Relaxed surfaces of Cu2Ga2SeS3 (C2)

Miller indices refer to the conventional cell with roughly a = 12.1 Å, b = 5.4 Å, c = 5.4 Å, beta = 116.7°. A slab's termination, or an adsorbate's site, needn't be the most stable one. Unless it was free, the lattice is the bulk crystal's, which may come from another functional.

A (101) slab with H added as an adsorbate (8 Cu, 8 Ga, 1 H, 12 S and 4 Se atoms, net moment 0.9 μB), relaxed in r2SCAN with the first 16 atoms held:
33
Lattice="5.3802 0 0 0 15.1375 0 0 0 19.91" pbc="T T F"
S 1.26 9.592 5.563
Se 1.236 13.364 5.601
S 1.349 5.785 5.669
S 1.349 2.057 5.838
Ga 2.221 7.809 6.292
Cu 2.325 11.385 6.342
Cu 2.369 0.119 6.369
Ga 2.318 3.957 6.49
Cu 0.136 5.695 7.635
Cu 0.256 9.756 7.6
Ga 0.115 13.288 7.649
Ga 0.005 1.86 7.678
Se 4.092 7.699 7.738
S 4.059 0.051 7.802
S 4.118 3.871 7.826
S 4.055 11.461 7.776
S 1.352 5.84 9.589
S 1.422 9.574 9.619
S 1.394 13.338 9.61
Se 1.365 2.015 9.676
Cu 2.776 4.04 9.708
Ga 2.798 11.461 9.744
Ga 2.743 7.666 9.774
Cu 2.86 15.125 9.789
Cu 5.091 13.652 11.014
Ga 4.862 2.065 11.147
Cu 5.089 9.633 11.059
S 3.987 4.04 11.648
Ga 0.088 5.839 11.568
S 4.071 7.689 11.589
Se 4.061 11.595 11.726
S 3.914 0.211 11.81
H 1.042 5.872 12.776

A (101) slab with H added as an adsorbate (8 Cu, 8 Ga, 1 H, 12 S and 4 Se atoms, net moment 1 μB), relaxed in r2SCAN with the first 16 atoms held:
33
Lattice="5.3802 0 0 0 15.1375 0 0 0 19.91" pbc="T T F"
S 1.26 9.592 5.563
Se 1.236 13.364 5.601
S 1.349 5.785 5.669
S 1.349 2.057 5.838
Ga 2.221 7.809 6.292
Cu 2.325 11.385 6.342
Cu 2.369 0.119 6.369
Ga 2.318 3.957 6.49
Cu 0.136 5.695 7.635
Cu 0.256 9.756 7.6
Ga 0.115 13.288 7.649
Ga 0.005 1.86 7.678
Se 4.092 7.699 7.738
S 4.059 0.051 7.802
S 4.118 3.871 7.826
S 4.055 11.461 7.776
Cu 2.774 0.226 9.639
S 1.363 5.831 9.596
S 1.379 9.657 9.623
S 1.423 13.422 9.622
Se 1.238 2.063 9.734
Ga 2.672 7.803 9.74
Cu 2.786 4.053 9.778
Ga 2.828 11.549 9.758
Ga 4.485 1.494 10.942
Ga 4.928 5.616 10.955
Cu 5.045 9.538 11.044
Cu 5.318 13.396 11.324
S 4.022 7.596 11.568
S 3.969 3.773 11.708
Se 3.977 11.507 11.795
S 5.341 0.088 12.635
H 4.166 15.086 13.277

A (101) slab (8 Cu, 8 Ga, 12 S and 4 Se atoms), relaxed in r2SCAN with the first 16 atoms held:
32
Lattice="5.3802 0 0 0 15.1375 0 0 0 19.91" pbc="T T F"
S 1.26 9.592 5.563
Se 1.236 13.364 5.601
S 1.349 5.785 5.669
S 1.349 2.057 5.838
Ga 2.221 7.809 6.292
Cu 2.325 11.385 6.342
Cu 2.369 0.119 6.369
Ga 2.318 3.957 6.49
Cu 0.136 5.695 7.635
Cu 0.256 9.756 7.6
Ga 0.115 13.288 7.649
Ga 0.005 1.86 7.678
Se 4.092 7.699 7.738
S 4.059 0.051 7.802
S 4.118 3.871 7.826
S 4.055 11.461 7.776
S 1.427 5.813 9.585
S 1.371 9.629 9.606
S 1.362 13.356 9.634
Se 1.401 1.973 9.671
Ga 2.699 7.82 9.733
Cu 2.806 3.969 9.752
Ga 2.803 11.529 9.76
Cu 2.944 15.057 9.808
Ga 5.022 5.74 10.935
Cu 5.065 9.576 11.04
Ga 4.911 1.887 11.118
Cu 5.007 13.442 11.066
S 4.041 7.634 11.574
S 4.031 3.912 11.724
S 3.949 0.102 11.84
Se 3.922 11.46 11.81

A (101) slab (8 Cu, 8 Ga, 12 S and 4 Se atoms), relaxed in HSE06+D4 with the first 16 atoms held:
32
Lattice="5.3802 0 0 0 15.1375 0 0 0 19.91" pbc="T T F"
S 1.26 9.592 5.563
Se 1.236 13.364 5.601
S 1.349 5.785 5.669
S 1.349 2.057 5.838
Ga 2.221 7.809 6.292
Cu 2.325 11.385 6.342
Cu 2.369 0.119 6.369
Ga 2.318 3.957 6.49
Cu 0.136 5.695 7.635
Cu 0.256 9.756 7.6
Ga 0.115 13.288 7.649
Ga 0.005 1.86 7.678
Se 4.092 7.699 7.738
S 4.059 0.051 7.802
S 4.118 3.871 7.826
S 4.055 11.461 7.776
Se 1.396 1.993 9.643
S 1.449 5.837 9.568
S 1.398 9.632 9.595
S 1.356 13.343 9.606
Ga 2.708 7.837 9.71
Ga 2.81 11.541 9.735
Cu 2.804 3.978 9.767
Cu 2.914 15.057 9.796
Ga 5.043 5.752 10.887
Cu 5.083 9.616 11.037
Ga 4.925 1.906 11.09
Cu 5.02 13.458 11.074
S 4.037 7.611 11.539
S 4.081 3.936 11.715
S 3.936 0.163 11.832
Se 3.882 11.479 11.794

A (101) slab with H added as an adsorbate (8 Cu, 8 Ga, 1 H, 12 S and 4 Se atoms, net moment 1 μB), relaxed in HSE06+D4 with the first 16 atoms held:
33
Lattice="5.3802 0 0 0 15.1375 0 0 0 19.91" pbc="T T F"
S 1.26 9.592 5.563
Se 1.236 13.364 5.601
S 1.349 5.785 5.669
S 1.349 2.057 5.838
Ga 2.221 7.809 6.292
Cu 2.325 11.385 6.342
Cu 2.369 0.119 6.369
Ga 2.318 3.957 6.49
Cu 0.136 5.695 7.635
Cu 0.256 9.756 7.6
Ga 0.115 13.288 7.649
Ga 0.005 1.86 7.678
Se 4.092 7.699 7.738
S 4.059 0.051 7.802
S 4.118 3.871 7.826
S 4.055 11.461 7.776
S 1.354 5.875 9.588
S 1.464 9.582 9.621
S 1.403 13.307 9.588
Se 1.353 2.045 9.664
Cu 2.779 4.076 9.721
Ga 2.761 7.674 9.749
Ga 2.819 11.448 9.692
Cu 2.82 0.013 9.766
Cu 5.156 13.754 10.997
Ga 4.859 2.106 11.117
Cu 5.109 9.671 11.054
Ga 0.106 5.878 11.552
S 4.072 7.711 11.568
S 4.007 4.068 11.661
Se 4.097 11.664 11.673
S 3.901 0.257 11.803
H 1.052 5.917 12.773
